Relaxed point defects in LaCuOTe (P4/nmm)

Each is one defect in a periodic cell, named by the atoms that it adds and removes. Nearby atoms may have rearranged, and its site needn't be the most stable one. Unless it was free, the lattice is the bulk crystal's, which may come from another functional.

One interstitial La atom (Cu16La17O16Te16, charge +1), loosely relaxed in r2SCAN:
65
Lattice="-8.3561 -8.3561 0 8.3561 -8.3561 0 0 -8.3561 9.3783" pbc="T T T"
Cu -1.415 -7.31 0.063
Cu 3.511 -7.313 0.061
Cu 1.036 -10.004 0.323
Cu 1.042 -4.679 0.284
La 1.071 -15.678 0.496
Cu 1.046 -12.536 0.536
Cu -4.091 -7.313 0.536
Cu 6.197 -7.312 0.535
Cu 1.047 -2.132 0.554
Te -1.059 -13.544 1.577
Te 3.163 -13.525 1.571
Te -5.19 -9.465 1.562
Te -1.111 -9.388 1.63
Te 3.192 -9.388 1.623
Te 7.299 -9.445 1.573
Te -1.103 -5.235 1.64
Te 3.19 -5.235 1.628
La 1.046 -7.308 3.388
La -3.131 -11.487 3.524
La 1.049 -11.516 3.547
La 5.225 -11.483 3.525
La -3.091 -15.663 3.569
La -7.307 -11.456 3.552
La -3.176 -7.306 3.571
La 1.048 -15.663 3.816
O 1.048 -9.414 4.518
O -1.079 -7.307 4.534
O 3.161 -7.306 4.538
O 1.048 -5.202 4.518
O -1.059 -19.809 4.676
O -3.101 -17.763 4.694
O -3.101 -13.562 4.693
O 5.191 -13.568 4.698
O -5.216 -11.458 4.681
O -1.058 -11.516 4.674
O 3.138 -11.511 4.679
O -3.165 -9.402 4.697
O 1.048 -17.752 4.793
O -1.037 -15.663 4.796
O 3.122 -15.663 4.814
O 1.048 -13.574 4.79
La -5.23 -13.572 5.755
La 7.313 -13.565 5.757
La -1.043 -9.403 5.753
La 3.125 -9.397 5.754
La -1.046 -17.765 5.964
La 3.13 -17.766 5.97
La -1.045 -13.56 5.963
La 3.129 -13.559 5.968
Te 1.034 -7.307 7.042
Te -3.216 -15.659 7.54
Te 5.305 -15.662 7.546
Te 1.043 -19.91 7.562
Te 1.041 -11.419 7.56
Te -3.134 -19.844 7.675
Te -3.131 -11.49 7.681
Te 1.031 -15.653 8.027
Cu -3.004 -17.8 9.235
Cu -1.098 -19.732 9.29
Cu 3.181 -19.718 9.278
Cu 5.116 -17.807 9.262
Cu -3.001 -13.532 9.253
Cu 5.109 -13.526 9.261
Cu -1.084 -11.633 9.282
Cu 3.173 -11.642 9.263

One interstitial Cu atom (Cu17La16O16Te16, charge +1), loosely relaxed in r2SCAN:
65
Lattice="-8.3561 -8.3561 0 8.3561 -8.3561 0 0 -8.3561 9.3783" pbc="T T T"
Cu 1.017 -13.372 0.016
Cu -0.998 -11.499 0.008
Cu 3.067 -11.519 0.029
Cu 1.053 -9.388 0.018
Cu -3.128 -9.344 0.012
Cu 5.253 -9.337 0.023
Cu -1.024 -7.295 0.008
Cu 3.109 -7.303 -0.001
Cu -3.168 -5.283 0.024
Cu 1.039 -5.265 -0.001
Cu 5.234 -5.268 0.014
Cu 3.097 -3.137 0.005
Cu 1.068 -1.387 0.06
Cu 1.06 -15.742 0.746
Te -1.031 -13.598 1.631
Te 3.086 -13.63 1.622
Te -5.234 -9.359 1.616
Te -1.045 -9.398 1.622
Te 3.153 -9.403 1.62
Te 7.359 -9.345 1.611
Te -1.054 -5.196 1.615
Te 3.135 -5.215 1.621
La -3.133 -15.662 3.529
La -7.31 -11.489 3.523
La -3.128 -11.482 3.508
La 1.046 -11.482 3.519
La 5.223 -11.484 3.503
La -3.124 -7.308 3.532
La 1.048 -7.308 3.51
La 1.044 -15.66 3.726
O -7.309 -13.566 4.683
O -3.133 -13.563 4.684
O 5.223 -13.564 4.683
O -5.216 -11.483 4.681
O -1.05 -11.488 4.685
O 3.141 -11.488 4.68
O 7.304 -11.48 4.678
O -3.133 -9.405 4.69
O 1.05 -9.407 4.688
O 5.228 -9.407 4.682
O -1.05 -7.307 4.689
O 3.137 -7.309 4.683
O 1.048 -17.786 4.759
O -1.079 -15.661 4.755
O 3.162 -15.663 4.763
O 1.045 -13.54 4.764
La -1.071 -17.778 5.909
La 3.157 -17.78 5.915
La -5.222 -13.572 5.86
La 7.305 -13.566 5.856
La -1.081 -13.549 5.914
La 3.161 -13.549 5.914
La -1.051 -9.404 5.86
La 3.141 -9.402 5.86
Te -7.316 -15.664 7.623
Te 1.046 -19.818 7.717
Te -3.079 -15.665 7.692
Te 1.04 -15.679 7.747
Te 5.183 -15.663 7.705
Te 1.047 -11.538 7.692
Te -3.13 -19.842 7.805
Te -3.149 -11.488 7.818
Cu -4.977 -15.667 9.336
Cu 7.089 -15.634 9.354
Cu -1.005 -11.458 9.366

O in place of one La atom (Cu16La15O17Te16, charge -3), loosely relaxed in r2SCAN:
64
Lattice="-8.3561 -8.3561 0 8.3561 -8.3561 0 0 -8.3561 9.3783" pbc="T T T"
Cu -3.138 -9.848 0.126
Cu -5.531 -7.282 0.203
Cu -3.151 -4.966 0.245
Te -0.959 -9.415 1.511
Te 3.19 -9.433 1.503
Te 3.173 -5.244 1.495
Te -0.946 -13.602 1.585
Te -5.223 -9.431 1.645
Te 7.421 -9.377 1.642
Te -0.922 -5.17 1.597
Te 3.088 -13.576 1.757
La -3.034 -15.673 3.4
La -3.076 -11.475 3.373
La 5.276 -11.493 3.427
La 1.073 -7.318 3.409
La -7.235 -11.492 3.469
La 1.087 -11.495 3.499
La -3.116 -7.315 3.459
O -3.088 -13.53 4.436
O 3.127 -7.331 4.452
O 5.308 -13.555 4.596
O -5.117 -11.528 4.589
O 7.34 -11.519 4.605
O -1.044 -11.45 4.603
O 3.216 -11.419 4.621
O -3.044 -9.426 4.602
O 1.092 -9.365 4.649
O 5.264 -9.423 4.561
O -0.999 -7.321 4.631
O 1.092 -5.264 4.622
O -1.171 -15.678 4.695
O 1.113 -18.005 4.79
O 3.423 -15.677 4.788
O 1.071 -13.327 4.815
La -0.935 -17.7 5.698
La 3.164 -17.738 5.743
La -1.026 -13.661 5.701
La -5.092 -13.639 5.741
La 3.123 -13.614 5.727
La 7.36 -13.575 5.777
La -1.013 -9.418 5.796
La 3.242 -9.325 5.75
O -3.44 -15.32 6.51
Te -3.09 -19.877 7.557
Te -7.227 -15.638 7.642
Te 1.095 -15.647 7.563
Te 1.096 -19.86 7.733
Te -3.091 -11.585 7.662
Te 1.074 -11.434 7.745
Te 5.314 -15.691 7.779
Te -3.15 -15.722 8.418
Cu -0.907 -24.061 9.339
Cu -1.091 -19.948 9.302
Cu -5.12 -19.833 9.302
Cu -7.272 -17.681 9.343
Cu 1.118 -17.658 9.26
Cu 3.086 -15.71 9.267
Cu 1.103 -13.613 9.257
Cu 1.138 -21.914 9.358
Cu -3.017 -21.816 9.372
Cu 3.211 -19.975 9.364
Cu 5.4 -17.863 9.371
Cu -0.725 -15.606 9.364
Cu -1.075 -11.399 9.364

O in place of one La atom (Cu16La15O17Te16, charge -5), loosely relaxed in r2SCAN:
64
Lattice="-8.3561 -8.3561 0 8.3561 -8.3561 0 0 -8.3561 9.3783" pbc="T T T"
Cu 1.052 -13.886 0.099
Cu -7.3 -8.958 0.141
Cu 1.037 -10.144 0.311
Te -0.994 -5.215 1.405
Te 3.085 -5.188 1.404
Te -1.038 -13.627 1.631
Te 3.129 -13.621 1.643
Te -1.131 -9.457 1.589
Te 3.208 -9.449 1.592
Te -5.195 -9.324 1.64
Te 7.289 -9.318 1.63
La -7.313 -11.456 3.364
La 1.043 -11.494 3.371
La 1.047 -7.306 3.357
La -3.055 -15.648 3.503
La -3.092 -11.506 3.457
La 5.19 -11.51 3.456
La -3.198 -7.292 3.493
O 1.043 -13.371 4.486
O -5.212 -11.533 4.537
O 7.296 -11.537 4.534
O 1.046 -9.352 4.548
O 1.045 -5.232 4.516
O -3.19 -13.554 4.583
O 5.286 -13.559 4.577
O -1.034 -11.443 4.622
O 3.123 -11.447 4.628
O -3.093 -9.429 4.624
O 5.197 -9.433 4.619
O -1.018 -7.302 4.568
O 3.104 -7.305 4.563
O 1.035 -18.025 4.723
O -1.242 -15.682 4.837
O 3.329 -15.684 4.813
La -0.989 -17.741 5.727
La 3.069 -17.737 5.701
La -5.222 -13.57 5.726
La 7.305 -13.571 5.731
La 2.88 -13.625 5.838
La -1.018 -9.408 5.774
La 3.102 -9.41 5.766
La -0.782 -13.622 5.854
O 1.056 -13.832 7.124
Te -7.296 -15.611 7.513
Te -3.101 -19.834 7.605
Te -3.166 -11.482 7.603
Te 1.042 -20.158 7.73
Te 5.3 -15.653 7.712
Te -3.219 -15.647 7.706
Te 1.018 -11.032 7.935
Te 1.048 -16.545 8.055
Cu 1.052 -14.206 9.126
Cu -0.929 -23.983 9.282
Cu -3.029 -21.855 9.347
Cu -1.119 -19.952 9.343
Cu 3.201 -19.951 9.348
Cu -5.099 -19.684 9.291
Cu -3.189 -17.79 9.293
Cu 5.268 -17.81 9.311
Cu -1.129 -15.713 9.256
Cu 3.217 -15.703 9.282
Cu -5.31 -15.634 9.325
Cu -3.245 -13.484 9.35
Cu -1.207 -11.367 9.353

O in place of one La atom (Cu16La15O17Te16, charge -4, atomic moments summing to 0.8 μB), relaxed in r2SCAN:
64
Lattice="-8.3561 -8.3561 0 8.3561 -8.3561 0 0 -8.3561 9.3783" pbc="T T T"
Cu 1.052 -13.871 0.087
Cu -7.3 -8.988 0.149
Cu 1.036 -10.022 0.261
Te -1.015 -5.224 1.387
Te 3.105 -5.197 1.388
Te -1.029 -13.623 1.636
Te 3.126 -13.617 1.637
Te -1.114 -9.451 1.59
Te 3.201 -9.438 1.585
Te -5.2 -9.329 1.645
Te 7.295 -9.347 1.627
La -7.309 -11.483 3.364
La -3.092 -11.524 3.441
La 1.049 -11.519 3.394
La 5.19 -11.528 3.437
La 1.049 -7.301 3.368
La -3.055 -15.649 3.484
La -3.198 -7.286 3.477
O 7.289 -11.555 4.528
O -5.202 -11.549 4.533
O 1.047 -9.357 4.545
O 1.045 -5.241 4.544
O -3.172 -13.563 4.587
O 5.271 -13.564 4.587
O 1.045 -13.393 4.554
O -1.034 -11.465 4.619
O 3.127 -11.469 4.628
O -3.094 -9.434 4.594
O 5.201 -9.443 4.591
O -1.025 -7.302 4.568
O 3.113 -7.306 4.565
O 1.037 -18.051 4.716
O -1.244 -15.685 4.825
O 3.334 -15.68 4.81
La -0.996 -17.755 5.703
La 3.078 -17.748 5.679
La -5.207 -13.578 5.722
La 7.292 -13.576 5.732
La -1.035 -9.412 5.745
La 3.121 -9.411 5.738
La 2.904 -13.64 5.846
La -0.812 -13.641 5.852
O 1.049 -13.675 7.278
Te -3.113 -19.828 7.611
Te -7.308 -15.635 7.576
Te -3.163 -11.479 7.595
Te -3.213 -15.657 7.697
Te 5.297 -15.66 7.707
Te 1.043 -20.129 7.768
Te 1.046 -16.406 7.922
Te 1.026 -11.042 7.881
Cu 1.05 -14.193 9.233
Cu -0.978 -23.994 9.329
Cu -3.012 -21.856 9.324
Cu -5.126 -19.672 9.314
Cu -3.182 -17.791 9.301
Cu 5.272 -17.809 9.312
Cu -1.149 -15.759 9.273
Cu 3.224 -15.733 9.283
Cu -5.282 -15.637 9.328
Cu -3.262 -13.481 9.322
Cu -1.189 -11.374 9.323
Cu -1.137 -19.941 9.362
Cu 3.221 -19.93 9.362

O in place of one Cu atom (Cu15La16O17Te16, charge -1), loosely relaxed in r2SCAN:
64
Lattice="-8.3561 -8.3561 0 8.3561 -8.3561 0 0 -8.3561 9.3783" pbc="T T T"
Cu -1.073 -11.559 0.001
Cu 7.313 -7.412 0.001
Te 3.143 -13.185 1.354
Te -5.217 -9.645 1.483
Te -1.024 -13.635 1.627
Te -1.007 -9.462 1.632
Te 3.137 -9.515 1.648
Te 7.286 -9.467 1.646
Te 3.135 -5.411 1.556
Te -1.058 -5.271 1.633
O 3.135 -14.995 2.193
La 1.189 -15.705 3.416
La -3.27 -7.353 3.407
La -3.119 -15.689 3.5
La -7.285 -11.52 3.482
La -3.155 -11.519 3.472
La 1.052 -11.502 3.543
La 5.226 -11.503 3.545
La 1.037 -7.337 3.498
O 1.07 -17.787 4.637
O -1.036 -15.677 4.631
O 1.099 -13.607 4.637
O 5.176 -13.612 4.639
O -3.153 -9.43 4.637
O -1.053 -7.325 4.629
O -3.139 -17.753 4.695
O -3.136 -13.61 4.669
O -5.223 -11.553 4.686
O -1.055 -11.513 4.654
O 3.132 -11.483 4.73
O 7.313 -11.512 4.674
O 1.057 -9.399 4.694
O 3.132 -7.335 4.67
O 1.052 -5.256 4.671
O 3.135 -15.723 4.828
La 3.134 -17.79 5.849
La -1.032 -17.725 5.817
La -1.032 -13.629 5.809
La 7.295 -13.633 5.812
La -1.063 -9.376 5.81
La -5.223 -13.62 5.872
La 3.136 -13.593 5.893
La 3.132 -9.381 5.909
Te -3.107 -19.849 7.7
Te 0.952 -19.778 7.662
Te 1.023 -15.631 7.722
Te 5.242 -15.649 7.73
Te 1.013 -11.48 7.706
Te -3.047 -11.431 7.655
Te -7.296 -15.628 7.785
Te -3.157 -15.637 7.774
Cu 3.133 -19.232 8.866
Cu 1.005 -21.812 9.3
Cu 3.134 -15.902 9.289
Cu -3.077 -13.476 9.282
Cu 3.136 -11.746 9.284
Cu -3.094 -21.887 9.371
Cu -3.063 -17.728 9.355
Cu 1.039 -17.658 9.357
Cu 5.253 -17.701 9.365
Cu -1.061 -15.742 9.367
Cu 1.008 -13.522 9.373
Cu -1.022 -11.554 9.376
Cu 0.973 -9.366 9.36

O in place of one Cu atom (Cu15La16O17Te16, charge -3), loosely relaxed in r2SCAN:
64
Lattice="-8.3561 -8.3561 0 8.3561 -8.3561 0 0 -8.3561 9.3783" pbc="T T T"
Cu -3.169 -9.321 0.085
Cu -5.499 -7.473 0.263
Cu -3.107 -5.882 0.461
O -3.658 -7.654 1.191
Te 2.971 -13.321 1.507
Te -1.058 -13.525 1.577
Te -0.969 -9.378 1.627
Te 3.096 -9.285 1.608
Te 7.186 -9.328 1.648
Te 3.114 -5.175 1.596
Te -0.987 -5.073 1.562
Te -5.6 -9.671 1.855
La -3.242 -7.307 3.341
La 1.008 -15.622 3.444
La -3.189 -15.593 3.467
La -3.194 -11.465 3.473
La 5.136 -11.481 3.451
La 1.023 -11.446 3.458
La 1.001 -7.26 3.48
La -7.428 -11.511 3.612
O -1.079 -15.607 4.608
O -1.089 -11.441 4.641
O -3.188 -9.394 4.639
O 5.154 -9.36 4.624
O 0.955 -17.71 4.702
O 3.042 -15.626 4.665
O -3.192 -13.52 4.658
O 1.005 -13.528 4.665
O 5.154 -13.514 4.679
O -5.282 -11.504 4.734
O 7.182 -11.476 4.709
O 3.086 -11.431 4.692
O 1.021 -9.349 4.66
O -1.07 -7.272 4.664
O 3.083 -7.251 4.669
O 0.982 -5.24 4.747
La -1.126 -17.699 5.841
La 3.08 -17.743 5.828
La -1.098 -13.54 5.81
La 3.085 -13.548 5.815
La -1.101 -9.355 5.818
La 3.088 -9.325 5.845
La -5.258 -13.555 5.927
La 7.211 -13.592 5.867
Te -3.061 -15.579 7.55
Te 0.934 -19.835 7.684
Te 1.051 -15.661 7.685
Te 5.183 -15.641 7.696
Te 0.971 -11.482 7.718
Te -3.186 -11.437 7.718
Te -3.191 -19.779 7.802
Te -7.318 -15.609 7.794
Cu -5.302 -19.019 8.962
Cu 3.014 -19.616 9.239
Cu 1.032 -17.793 9.324
Cu 5.157 -17.74 9.348
Cu -0.967 -15.633 9.328
Cu 3.133 -15.551 9.343
Cu 7.25 -15.628 9.349
Cu 1.086 -13.66 9.329
Cu -1.109 -11.26 9.289
Cu -1.081 -19.778 9.373
Cu 5.234 -13.623 9.371
Cu 0.884 -9.318 9.371

O in place of one Cu atom (Cu15La16O17Te16, charge -2, atomic moments summing to 0.7 μB), loosely relaxed in r2SCAN:
64
Lattice="-8.3561 -8.3561 0 8.3561 -8.3561 0 0 -8.3561 9.3783" pbc="T T T"
Cu -3.106 -13.499 0.003
Cu -1.077 -11.563 0.001
Cu -1.088 -7.363 -0.001
Cu 1.024 -5.139 0
Cu -1.012 -3.21 -0.001
Te 3.137 -13.083 1.186
Te -5.222 -9.656 1.45
Te -1.042 -13.621 1.642
Te 7.279 -9.451 1.618
Te -1.012 -9.45 1.618
Te 3.136 -5.365 1.574
Te -1.039 -5.262 1.642
Te 3.133 -9.353 1.689
O 3.135 -15.085 2.395
La 1.232 -15.706 3.396
La -3.317 -7.351 3.386
La -3.125 -15.68 3.501
La -7.272 -11.516 3.486
La -3.164 -11.515 3.48
La 1.078 -11.52 3.497
La 5.2 -11.522 3.487
La 1.047 -7.325 3.505
O 1.078 -17.806 4.644
O -1.063 -15.678 4.65
O 1.092 -13.597 4.639
O 5.178 -13.598 4.639
O -1.044 -11.518 4.628
O 7.303 -11.515 4.633
O -3.16 -9.449 4.646
O -1.026 -7.324 4.642
O -5.221 -15.678 4.702
O -3.144 -13.603 4.679
O -5.221 -11.551 4.697
O 3.136 -11.498 4.698
O 1.069 -9.415 4.668
O 5.209 -9.414 4.668
O 1.062 -5.245 4.68
O 3.131 -15.746 4.953
La -1.03 -17.744 5.794
La -1.028 -13.62 5.8
La 7.29 -13.621 5.794
La -1.062 -9.389 5.788
La 3.134 -17.805 5.898
La -5.224 -13.603 5.897
La 3.134 -13.607 5.887
La 3.134 -9.406 5.879
Te -3.097 -19.851 7.688
Te 0.96 -19.788 7.684
Te -7.296 -15.673 7.739
Te -3.148 -15.672 7.736
Te 0.993 -15.634 7.743
Te 5.271 -15.637 7.741
Te 1.015 -11.49 7.688
Te -3.046 -11.43 7.684
Cu 3.134 -19.282 9.003
Cu 3.131 -15.852 9.229
Cu 0.919 -21.911 9.278
Cu -3.003 -13.557 9.275
Cu 3.135 -11.74 9.257
Cu -3.057 -17.727 9.357
Cu 1.08 -17.675 9.367
Cu 5.187 -17.678 9.369
Cu 7.347 -15.726 9.371
Cu 0.966 -9.365 9.361

O in place of one Cu atom (Cu15La16O17Te16, charge -4, atomic moments summing to 0.6 μB), relaxed in r2SCAN:
64
Lattice="-8.3561 -8.3561 0 8.3561 -8.3561 0 0 -8.3561 9.3783" pbc="T T T"
Cu 7.21 -7.252 0.005
Cu 1.072 -5.305 0.004
Cu 5.221 -5.315 0.052
Cu -3.16 -5.858 0.483
O -3.683 -7.645 1.168
Te -1.068 -13.523 1.633
Te 2.964 -13.31 1.555
Te -0.96 -9.385 1.621
Te 3.108 -9.271 1.632
Te 3.098 -5.18 1.636
Te -1.012 -5.073 1.586
Te 7.202 -9.326 1.671
Te -5.588 -9.692 1.901
La -3.285 -7.33 3.309
La -3.205 -15.595 3.509
La 1.005 -15.639 3.451
La -3.218 -11.464 3.49
La 5.109 -11.47 3.48
La 1.031 -11.427 3.475
La 0.992 -7.259 3.509
La -7.431 -11.517 3.619
O -1.079 -15.608 4.618
O -1.097 -11.435 4.635
O -1.1 -7.284 4.649
O 0.938 -17.718 4.731
O -5.287 -15.594 4.706
O 3.022 -15.631 4.681
O -3.197 -13.513 4.674
O 1.008 -13.526 4.654
O 5.132 -13.525 4.668
O 7.177 -11.475 4.71
O 3.074 -11.433 4.72
O -3.208 -9.401 4.657
O 5.161 -9.355 4.659
O 0.995 -9.344 4.667
O -5.298 -11.511 4.772
O 0.969 -5.237 4.752
La 3.061 -17.743 5.84
La 7.183 -13.594 5.846
La -1.08 -13.516 5.794
La 3.08 -13.546 5.825
La -1.114 -9.353 5.816
La -1.133 -17.715 5.853
La -5.282 -13.554 5.935
La 3.07 -9.325 5.922
Te -3.031 -15.528 7.529
Te 0.947 -19.813 7.709
Te 5.156 -15.667 7.71
Te 1.027 -15.644 7.686
Te 0.986 -11.508 7.746
Te -3.176 -11.43 7.72
Te -3.177 -19.875 7.797
Te -7.409 -15.565 7.784
Cu -5.234 -18.709 8.823
Cu -5.202 -16.259 9.065
Cu 3.045 -19.616 9.266
Cu 1.098 -17.741 9.32
Cu -2.987 -17.589 9.293
Cu -1.094 -11.255 9.299
Cu 0.9 -9.3 9.335
Cu -1.087 -19.796 9.369
Cu 5.178 -17.758 9.373
Cu -0.986 -15.629 9.355
Cu 3.087 -15.541 9.358

Te in place of one La atom (Cu16La15O16Te17, charge +1), loosely relaxed in r2SCAN:
64
Lattice="-8.3561 -8.3561 0 8.3561 -8.3561 0 0 -8.3561 9.3783" pbc="T T T"
Cu -1.042 -15.664 0.001
Cu -3.065 -13.605 0.019
Cu 1.012 -13.557 0.003
Cu 5.288 -9.438 0.019
Cu 3.145 -7.303 0.004
Cu -3.193 -5.247 0.018
Cu 1.049 -5.183 0.026
Te -1.028 -13.582 1.647
Te 3.106 -13.606 1.629
Te -5.239 -9.362 1.617
Te -1.058 -9.413 1.593
Te 3.15 -9.42 1.607
Te 7.334 -9.385 1.64
Te -1.065 -5.195 1.604
Te 3.152 -5.198 1.614
La 1.05 -7.308 3.429
La -3.121 -15.667 3.465
La -7.309 -11.47 3.468
La -3.138 -11.485 3.487
La 1.049 -11.496 3.466
La 5.225 -11.484 3.493
La -3.136 -7.309 3.459
Te 1.052 -15.668 3.901
O 1.045 -9.406 4.635
O -1.056 -7.311 4.626
O 3.141 -7.313 4.631
O 1.047 -5.211 4.633
O -1.022 -19.819 4.686
O -3.105 -17.728 4.694
O 1.05 -17.536 4.71
O -0.818 -15.669 4.704
O 2.914 -15.669 4.703
O 1.049 -13.797 4.698
O -3.103 -13.603 4.683
O 5.19 -13.607 4.687
O -5.255 -11.451 4.692
O -1.024 -11.506 4.681
O 3.102 -11.52 4.689
O -3.164 -9.37 4.69
La -5.238 -13.593 5.835
La 7.318 -13.594 5.837
La -1.034 -9.381 5.846
La 3.113 -9.386 5.841
La -1.095 -17.81 5.948
La -1.094 -13.524 5.941
La 3.184 -17.802 5.965
La 3.181 -13.53 5.956
Te -3.138 -19.855 7.745
Te 1.047 -19.845 7.711
Te -7.306 -15.666 7.741
Te -3.124 -15.668 7.696
Te 5.218 -15.683 7.741
Te -3.137 -11.503 7.736
Te 1.046 -11.497 7.71
Te 1.04 -15.661 7.791
Cu -5.18 -15.65 9.337
Cu -1.031 -19.909 9.365
Cu 3.114 -19.911 9.373
Cu -5.245 -19.784 9.376
Cu 1.057 -17.79 9.362
Cu -3.187 -17.735 9.357
Cu -1.091 -15.653 9.372
Cu -1.033 -11.406 9.359
Cu 1.033 -9.433 9.365

Te in place of one La atom (Cu16La15O16Te17, charge -1), loosely relaxed in r2SCAN:
64
Lattice="-8.3561 -8.3561 0 8.3561 -8.3561 0 0 -8.3561 9.3783" pbc="T T T"
Cu -3.094 -13.522 0.022
Cu -1.098 -11.528 0.02
Cu 3.176 -11.535 0.013
Cu 5.273 -9.453 0.025
Cu -7.315 -9.381 0.019
Cu -3.181 -9.444 0.011
Cu -3.172 -5.189 0.004
Cu 1.046 -5.186 0.043
Cu 1.041 -9.437 0.09
Cu -1.101 -7.318 0.05
Cu 3.164 -7.303 0.056
Te -1.026 -13.593 1.622
Te 3.118 -13.606 1.611
Te -5.234 -9.385 1.626
Te -1.076 -9.42 1.635
Te 3.165 -9.418 1.627
Te 7.324 -9.395 1.63
Te -1.058 -5.202 1.617
Te 3.15 -5.191 1.621
La -3.121 -15.669 3.444
La -7.308 -11.484 3.448
La 1.048 -11.496 3.445
La -3.132 -7.312 3.449
La -3.125 -11.485 3.49
La 5.228 -11.493 3.485
La 1.051 -7.311 3.471
Te 1.045 -15.666 4.259
O 1.05 -9.403 4.65
O -1.042 -7.312 4.649
O 3.137 -7.312 4.649
O 1.044 -17.87 4.683
O -1.15 -15.668 4.682
O 3.246 -15.669 4.675
O -3.132 -13.575 4.684
O 5.225 -13.577 4.691
O 1.042 -13.471 4.681
O -5.219 -11.485 4.684
O -1.045 -11.487 4.685
O 3.135 -11.498 4.685
O 7.307 -11.494 4.683
O -3.131 -9.403 4.693
O 5.226 -9.408 4.686
O 1.049 -5.223 4.651
La -5.229 -13.582 5.842
La 7.316 -13.585 5.843
La -1.039 -9.395 5.843
La 3.127 -9.399 5.84
La -1.079 -17.79 5.884
La 3.16 -17.788 5.881
La 3.163 -13.552 5.881
La -1.084 -13.547 5.885
Te -3.132 -19.845 7.703
Te -7.309 -15.682 7.708
Te -3.135 -11.489 7.705
Te 1.038 -19.84 7.775
Te -3.138 -15.672 7.751
Te 5.228 -15.666 7.774
Te 1.043 -11.479 7.757
Te 1.04 -15.679 7.895
Cu -1.01 -24.027 9.371
Cu 1.043 -21.972 9.362
Cu -5.186 -19.793 9.376
Cu -5.242 -15.679 9.35
Cu -1.091 -11.447 9.372

Te in place of one La atom (Cu16La15O16Te17, charge -3), loosely relaxed in r2SCAN:
64
Lattice="-8.3561 -8.3561 0 8.3561 -8.3561 0 0 -8.3561 9.3783" pbc="T T T"
Cu 1.035 -13.656 0.012
Cu -1.163 -11.577 0.012
Cu -7.314 -9.339 0.018
Cu 1.054 -5.304 0.008
Cu -1.152 -3.055 0.019
Cu -0.888 -15.666 0.069
Cu -3.061 -13.438 0.071
Cu -3.191 -9.589 0.074
Cu 5.294 -9.55 0.076
Cu -5.402 -7.31 0.085
Cu -3.193 -5.046 0.088
Te -1.022 -9.409 1.571
Te 3.123 -9.411 1.576
Te -1.024 -5.205 1.593
Te 3.134 -5.211 1.583
Te -1.014 -13.591 1.676
Te 3.1 -13.581 1.666
Te -5.247 -9.397 1.668
Te 7.342 -9.389 1.676
La -7.303 -11.498 3.449
La -3.13 -11.494 3.423
La 1.05 -11.483 3.445
La 5.228 -11.491 3.422
La -3.075 -7.313 3.434
La -3.186 -15.671 3.458
La 1.051 -7.311 3.504
Te 1.041 -15.663 4.015
O -3.21 -13.486 4.61
O 5.306 -13.488 4.602
O -1.038 -11.483 4.643
O 3.129 -11.482 4.65
O 7.319 -11.499 4.648
O -3.049 -9.497 4.602
O 5.146 -9.501 4.612
O 1.042 -17.915 4.674
O 1.042 -13.422 4.666
O -5.227 -11.499 4.656
O 1.052 -9.394 4.667
O -1.026 -7.313 4.655
O 3.116 -7.315 4.665
O 1.051 -5.233 4.672
O 3.906 -15.67 5.128
O -1.823 -15.673 5.166
La -1.068 -17.7 5.787
La 3.157 -17.695 5.767
La -5.208 -13.551 5.838
La -1.067 -13.643 5.78
La 3.154 -13.644 5.764
La 7.294 -13.551 5.829
La -1.06 -9.434 5.827
La 3.146 -9.436 5.84
Te -3.134 -19.863 7.638
Te -3.126 -11.484 7.641
Te -7.316 -15.675 7.678
Te 1.043 -15.655 7.71
Te 1.035 -19.854 7.811
Te 1.041 -11.49 7.808
Te 5.314 -15.672 7.946
Te -3.247 -15.669 7.967
Cu -0.984 -15.637 9.341
Cu 3.242 -19.917 9.37
Cu -5.119 -19.772 9.371
Cu 1.049 -17.657 9.358
Cu 3.045 -15.664 9.366

Te in place of one La atom (Cu16La15O16Te17, charge -5), loosely relaxed in r2SCAN:
64
Lattice="-8.3561 -8.3561 0 8.3561 -8.3561 0 0 -8.3561 9.3783" pbc="T T T"
Cu 3.288 -11.595 0.047
Cu -7.265 -9.278 0.036
Cu 1.078 -13.722 0.069
Cu -5.082 -11.404 0.071
Cu -3.229 -9.6 0.165
Cu -5.529 -7.313 0.243
Cu -3.206 -5.045 0.167
Te 7.223 -9.525 1.394
Te -1.109 -13.481 1.473
Te 3.144 -9.39 1.53
Te -1.012 -9.363 1.581
Te -1 -5.235 1.599
Te 3.142 -5.226 1.571
Te 3.082 -13.585 1.768
Te -5.285 -9.394 1.766
La -3.072 -11.472 3.407
La 5.283 -11.483 3.407
La -2.883 -15.674 3.474
La 1.09 -11.504 3.484
La -7.277 -11.418 3.528
La -3.134 -7.31 3.502
La 1.086 -7.301 3.471
Te 0.37 -15.736 3.625
O -3.1 -13.495 4.51
O 5.25 -9.473 4.53
O 5.318 -13.546 4.628
O -5.113 -11.551 4.602
O 7.313 -11.527 4.621
O -1.028 -11.424 4.608
O 3.235 -11.405 4.595
O -3.035 -9.42 4.641
O 1.09 -9.368 4.636
O 3.181 -7.307 4.58
O 1.088 -5.233 4.641
O -0.988 -7.304 4.655
O 3.496 -15.669 4.923
O 1.154 -13.086 5.03
O 1.158 -18.284 5.159
O -1.966 -15.657 5.551
La -5.115 -13.598 5.733
La 3.234 -9.369 5.745
La -0.967 -17.663 5.823
La 3.186 -17.745 5.841
La -0.945 -13.664 5.767
La 3.17 -13.583 5.798
La 7.34 -13.541 5.815
La -1.012 -9.424 5.817
Te -3.172 -19.754 7.55
Te -3.156 -11.623 7.534
Te -7.262 -15.663 7.629
Te 1.059 -15.646 7.692
Te 5.308 -15.654 7.826
Te 1.104 -11.408 7.846
Te 1.07 -19.953 7.892
Te -3.387 -15.677 8.133
Cu 5.162 -18.013 9.213
Cu -1.209 -11.598 9.233
Cu -3.179 -21.689 9.296
Cu -1.273 -19.784 9.304
Cu 1.026 -17.706 9.302
Cu -1.027 -15.645 9.27
Cu 3.096 -15.647 9.313
Cu 1.043 -13.61 9.333
Cu -0.86 -24.011 9.362
